Relaxed structures: RbKC2

In RbKC2, one Rb atom in 8 was replaced by Ca, Cs or Ba. All runs used one cell of 32 atoms, in which the atoms and the lattice relaxed.

RbKC2 (Pnma), relaxed in PBEsol:
{"group": "Pnma", "cell": {"a": 7.758, "b": 5.703, "c": 8.908}, "sites": [["C", "8d", 0.2376, 0.6391, 0.3929], ["K", "4c", 0.1379, 0.25, 0.5878], ["Rb", "4c", 0.0289, 0.25, 0.1749]]}

RbKC2 (Pnma), relaxed in r2SCAN:
{"group": "Pnma", "cell": {"a": 7.841, "b": 5.775, "c": 8.952}, "sites": [["C", "8d", 0.2367, 0.641, 0.3965], ["K", "4c", 0.1391, 0.25, 0.5901], ["Rb", "4c", 0.0258, 0.25, 0.1787]]}

RbKC2 (Pnma), relaxed in r2SCAN+rVV10:
{"group": "Pnma", "cell": {"a": 7.722, "b": 5.757, "c": 8.869}, "sites": [["C", "8d", 0.2375, 0.6407, 0.3991], ["K", "4c", 0.1418, 0.25, 0.5915], ["Rb", "4c", 0.0238, 0.25, 0.183]]}

RbKC2 (Pnma), relaxed in HSE12:
{"group": "Pnma", "cell": {"a": 7.887, "b": 5.744, "c": 9.009}, "sites": [["C", "8d", 0.2372, 0.6409, 0.3936], ["K", "4c", 0.1374, 0.25, 0.5878], ["Rb", "4c", 0.0278, 0.25, 0.1744]]}

Cs substituting for Rb in RbKC2 (Pnma), 1 in 8, relaxed in HSE06:
32
Lattice="-7.9539 5.774 -0.0113 7.9539 5.774 0.0113 -0.0132 -5.774 -9.0229" pbc="T T T"
K -2.907 1.443 -8.246
K 5.074 1.443 -8.205
C -5.863 0.816 -8.052
C 2.102 0.815 -8.09
C -5.863 2.071 -8.052
C 2.102 2.072 -8.09
Rb -0.225 -1.428 -7.446
Rb -0.225 4.315 -7.446
Rb -4.208 4.331 -6.095
Rb 3.746 4.33 -6.084
C -1.843 0.816 -5.522
C -1.843 2.071 -5.522
C 6.042 2.071 -5.455
C -1.912 6.59 -5.466
K 1.114 1.443 -5.313
K 1.035 7.217 -5.308
K -1.104 -1.439 -3.722
K -1.104 4.326 -3.722
C -6.156 3.733 -3.592
C 1.798 4.928 -3.581
C 1.892 -0.789 -3.537
C 1.892 3.676 -3.537
Cs -3.787 1.443 -2.904
Rb 4.198 1.443 -2.936
Rb 0.191 7.217 -1.569
Rb 0.244 1.443 -1.543
C 5.841 3.683 -0.968
C -2.113 4.978 -0.98
C -2.051 3.725 -0.903
C 5.903 4.936 -0.892
K 2.886 4.308 -0.79
K -5.068 4.353 -0.801

Cs substituting for Rb in RbKC2 (Pnma), 1 in 8, relaxed in PBEsol:
32
Lattice="-7.7982 5.7168 -0.0125 7.7982 5.7168 0.0125 -0.0144 -5.7168 -8.9149" pbc="T T T"
K -2.844 1.429 -8.15
K 4.978 1.429 -8.108
C -5.755 0.797 -7.954
C 2.054 0.796 -7.984
C -5.755 2.062 -7.954
C 2.054 2.062 -7.984
Rb -0.229 -1.418 -7.35
Rb -0.229 4.276 -7.35
Rb -4.134 4.287 -6.029
Rb 3.664 4.288 -6.016
C -1.819 0.797 -5.462
C -1.819 2.062 -5.462
C 5.919 2.062 -5.396
C -1.879 6.513 -5.408
K 1.095 1.429 -5.249
K 1.025 7.146 -5.242
K -1.092 -1.424 -3.678
K -1.092 4.283 -3.678
C 1.858 -0.772 -3.49
C 1.858 3.631 -3.49
C -6.029 3.683 -3.536
C 1.769 4.893 -3.523
Cs -3.701 1.429 -2.861
Rb 4.123 1.429 -2.892
Rb 0.199 7.146 -1.558
Rb 0.246 1.429 -1.533
C 5.733 3.637 -0.963
C -2.066 4.939 -0.976
C -2.005 3.677 -0.9
C 5.793 4.898 -0.888
K -4.974 4.307 -0.793
K 2.824 4.268 -0.78

Cs substituting for Rb in RbKC2 (Pnma), 1 in 8, relaxed in r2SCAN:
32
Lattice="-7.8914 5.7938 -0.0142 7.8914 5.7938 0.0142 -0.0165 -5.7938 -8.9481" pbc="T T T"
K -2.873 1.448 -8.158
C 2.088 0.819 -8.053
K 5.047 1.448 -8.113
C 2.088 2.078 -8.053
C -5.817 0.819 -8.014
C -5.817 2.078 -8.014
Rb -0.203 -1.434 -7.34
Rb -0.203 4.331 -7.34
Rb -4.157 4.345 -6.088
Rb 3.734 4.346 -6.074
C -1.827 0.819 -5.453
C -1.827 2.078 -5.453
C 5.995 2.078 -5.378
C -1.897 6.613 -5.392
K 1.12 1.448 -5.292
K 1.039 7.242 -5.284
K -1.117 -1.44 -3.67
K -1.117 4.337 -3.67
C -6.115 3.75 -3.597
C 1.776 4.94 -3.583
C 1.871 -0.789 -3.533
C 1.871 3.686 -3.533
Rb 4.146 1.448 -2.868
Cs -3.781 1.448 -2.834
Rb 0.223 1.448 -1.569
Rb 0.17 7.242 -1.597
C -2.034 3.742 -0.863
C 5.791 3.695 -0.932
C -2.1 4.996 -0.946
K 2.849 4.321 -0.807
K -5.042 4.369 -0.821
C 5.857 4.949 -0.849

Cs substituting for Rb in RbKC2 (Pnma), 1 in 8, relaxed in r2SCAN+rVV10:
32
Lattice="-7.7741 5.7773 -0.0138 7.7741 5.7773 0.0138 -0.016 -5.7773 -8.8613" pbc="T T T"
K -2.81 1.444 -8.066
C -5.735 0.815 -7.966
C 2.052 0.815 -7.997
K 4.991 1.444 -8.023
C -5.735 2.074 -7.966
C 2.052 2.074 -7.997
Rb -0.18 -1.431 -7.229
Rb -0.181 4.32 -7.229
Rb -4.076 4.332 -6.067
Rb 3.698 4.334 -6.053
C -1.806 0.815 -5.374
C -1.806 2.074 -5.374
K 1.124 1.444 -5.253
C 5.9 2.074 -5.301
C -1.874 6.592 -5.315
K 1.043 7.222 -5.247
K -1.123 -1.435 -3.62
C -6.021 3.739 -3.586
K -1.123 4.324 -3.62
C 1.753 4.927 -3.573
C 1.846 -0.784 -3.522
C 1.846 3.673 -3.522
Cs -3.742 1.444 -2.77
Rb 4.067 1.444 -2.798
Rb 0.2 1.444 -1.597
Rb 0.153 7.222 -1.622
C 5.712 3.681 -0.898
C -2.062 4.985 -0.912
C -1.998 3.731 -0.829
K 2.788 4.31 -0.813
K -4.986 4.356 -0.826
C 5.776 4.935 -0.815

Cs substituting for Rb in RbKC2 (Pnma), 1 in 8, relaxed in HSE12:
32
Lattice="-7.9383 5.7605 -0.0108 7.9383 5.7605 0.0108 -0.0127 -5.7605 -9.0106" pbc="T T T"
K -2.899 1.44 -8.234
K 5.067 1.44 -8.194
C 2.099 0.814 -8.079
C 2.099 2.067 -8.079
C -5.852 0.814 -8.04
C -5.852 2.067 -8.04
Rb -0.223 -1.424 -7.432
Rb -0.223 4.304 -7.432
Rb -4.199 4.321 -6.089
Rb 3.739 4.32 -6.078
C -1.838 0.814 -5.514
C -1.838 2.067 -5.514
C -1.909 6.574 -5.458
C 6.029 2.067 -5.447
K 1.115 1.44 -5.305
K 1.035 7.201 -5.301
K -1.104 -1.436 -3.717
K -1.104 4.316 -3.717
C -6.144 3.725 -3.587
C 1.794 4.916 -3.576
C 1.889 -0.787 -3.532
C 1.889 3.667 -3.532
Cs -3.779 1.44 -2.896
Rb 4.189 1.44 -2.928
Rb 0.19 7.201 -1.57
Rb 0.242 1.44 -1.546
C 5.829 3.675 -0.969
C -2.109 4.966 -0.98
C -2.045 3.717 -0.903
C 5.893 4.924 -0.892
K -5.059 4.343 -0.8
K 2.879 4.298 -0.789

Ba substituting for Rb in RbKC2 (Pnma), 1 in 8, spin-polarized, relaxed in HSE06:
32
Lattice="-7.8594 5.7223 0.0476 7.8594 5.7223 -0.0476 0.0554 -5.7223 -9.0482" pbc="T T T"
K 5.004 1.431 -8.27
C -5.741 0.803 -8.076
C 2.067 0.803 -8.087
K -2.73 1.431 -8.127
C -5.741 2.058 -8.076
C 2.067 2.059 -8.087
Rb -0.162 -1.486 -7.502
Rb -0.162 4.348 -7.502
Rb -4.06 4.294 -6.052
Rb 3.799 4.289 -6.099
C 6.079 2.058 -5.557
C -1.781 6.525 -5.51
K 1.177 7.153 -5.366
C -1.995 0.79 -5.269
K 0.97 1.431 -5.343
C -1.995 2.071 -5.269
K -1.021 -1.463 -3.761
K -1.021 4.325 -3.761
C 1.884 -0.899 -3.602
C 1.884 3.76 -3.602
C -5.788 3.582 -3.483
C 2.071 5.001 -3.531
Rb 4.153 1.431 -3.031
Ba -3.637 1.431 -2.926
Rb 0.224 1.431 -1.647
Rb 0.226 7.153 -1.563
C 5.692 5.014 -1.167
C -2.168 3.569 -1.119
C 5.821 3.779 -0.968
C -2.039 4.804 -0.92
K 2.835 4.267 -0.772
K -5.024 4.316 -0.725

Ba substituting for Rb in RbKC2 (Pnma), 1 in 8, spin-polarized, relaxed in PBEsol:
32
Lattice="-7.7031 5.6641 0.048 7.7031 5.6641 -0.048 0.0555 -5.6641 -8.9421" pbc="T T T"
K 4.911 1.416 -8.183
C -5.632 0.784 -7.961
C 2.022 0.783 -7.982
K -2.67 1.416 -8.041
C -5.632 2.048 -7.961
C 2.022 2.049 -7.982
Rb -0.174 -1.469 -7.414
Rb -0.174 4.301 -7.414
Rb 3.697 4.235 -6.044
Rb -4.006 4.261 -5.996
C 5.949 2.048 -5.503
C -1.754 6.448 -5.455
K 0.974 1.416 -5.27
K 1.158 7.08 -5.298
C -1.955 0.773 -5.213
C -1.955 2.059 -5.213
K -0.992 -1.46 -3.714
K -0.992 4.292 -3.714
C 1.867 -0.885 -3.556
C 1.867 3.717 -3.556
C 2.044 4.971 -3.474
C -5.659 3.526 -3.426
Rb 4.086 1.416 -2.988
Ba -3.562 1.416 -2.876
Rb 0.23 1.416 -1.625
Rb 0.237 7.08 -1.548
C 5.573 4.982 -1.179
C -2.13 3.514 -1.131
C 5.706 3.739 -0.969
C -1.998 4.757 -0.921
K 2.765 4.216 -0.758
K -4.938 4.28 -0.71

Ba substituting for Rb in RbKC2 (Pnma), 1 in 8, spin-polarized, relaxed in r2SCAN:
32
Lattice="-7.7972 5.735 0.0449 7.7972 5.735 -0.0449 0.0523 -5.735 -8.9814" pbc="T T T"
K 4.977 1.434 -8.194
K -2.694 1.434 -8.059
C -5.692 0.805 -8.026
C 2.051 0.804 -8.047
C -5.692 2.063 -8.026
C 2.051 2.063 -8.047
Rb -0.159 -1.485 -7.416
Rb -0.159 4.352 -7.416
Rb 3.766 4.296 -6.094
Rb -4.032 4.306 -6.049
C 6.026 2.063 -5.494
C -1.771 6.54 -5.449
K 0.985 1.434 -5.313
K 1.169 7.169 -5.34
C -1.965 0.792 -5.221
C -1.965 2.075 -5.221
K -1.018 -1.471 -3.713
K -1.018 4.339 -3.713
C 1.875 -0.898 -3.592
C 1.875 3.766 -3.592
C -5.756 3.589 -3.477
C 2.041 5.014 -3.522
Rb 4.12 1.434 -2.962
Ba -3.624 1.434 -2.878
Rb 0.219 1.434 -1.664
Rb 0.211 7.169 -1.593
C -2.15 3.578 -1.088
C 5.648 5.024 -1.133
C 5.764 3.782 -0.947
C -2.034 4.82 -0.902
K 2.794 4.271 -0.78
K -5.003 4.331 -0.735

Ba substituting for Rb in RbKC2 (Pnma), 1 in 8, spin-polarized, relaxed in r2SCAN+rVV10:
32
Lattice="-7.6904 5.7156 0.0467 7.6904 5.7156 -0.0467 0.0542 -5.7156 -8.8915" pbc="T T T"
K 4.932 1.429 -8.103
C -5.615 0.8 -7.956
C 2.021 0.799 -7.991
K -2.635 1.429 -7.978
C -5.615 2.058 -7.956
C 2.021 2.059 -7.991
Rb -0.147 -1.473 -7.302
Rb -0.147 4.33 -7.302
Rb 3.725 4.283 -6.071
Rb -3.966 4.29 -6.024
C 5.938 2.058 -5.417
C -1.752 6.516 -5.371
K 0.997 1.429 -5.271
K 1.167 7.145 -5.295
C -1.933 0.787 -5.158
C -1.933 2.071 -5.158
K -1.015 -1.469 -3.661
K -1.015 4.327 -3.661
C 1.859 -0.889 -3.579
C 1.859 3.747 -3.579
C -5.679 3.577 -3.458
C 2.012 4.996 -3.504
Rb 4.051 1.429 -2.9
Ba -3.587 1.429 -2.822
Rb 0.21 1.429 -1.679
Rb 0.19 7.145 -1.614
C -2.111 3.567 -1.05
C 5.579 5.006 -1.097
C 5.685 3.762 -0.922
C -2.006 4.812 -0.876
K 2.734 4.254 -0.783
K -4.957 4.32 -0.736

Ba substituting for Rb in RbKC2 (Pnma), 1 in 8, spin-polarized, relaxed in HSE12:
32
Lattice="-7.8464 5.7076 0.0441 7.8464 5.7076 -0.0441 0.0514 -5.7076 -9.0347" pbc="T T T"
K 4.994 1.427 -8.257
C -5.735 0.801 -8.065
C 2.059 0.8 -8.073
K -2.724 1.427 -8.115
C -5.735 2.053 -8.065
C 2.059 2.053 -8.073
Rb -0.165 -1.483 -7.494
Rb -0.165 4.337 -7.494
Rb 3.789 4.282 -6.088
Rb -4.057 4.279 -6.044
C 6.064 2.053 -5.55
C -1.782 6.508 -5.506
K 1.169 7.134 -5.356
C -1.99 0.787 -5.266
K 0.967 1.427 -5.334
C -1.99 2.066 -5.266
K -1.022 -1.461 -3.757
K -1.022 4.314 -3.757
C 1.881 -0.891 -3.588
C 1.881 3.745 -3.588
C -5.789 3.576 -3.479
C 2.057 4.985 -3.523
Rb 4.145 1.427 -3.021
Ba -3.628 1.427 -2.928
Rb 0.227 1.427 -1.649
Rb 0.221 7.134 -1.562
C 5.683 4.999 -1.161
C -2.163 3.562 -1.117
C 5.812 3.767 -0.965
C -2.035 4.795 -0.921
K 2.83 4.258 -0.769
K -5.016 4.304 -0.725
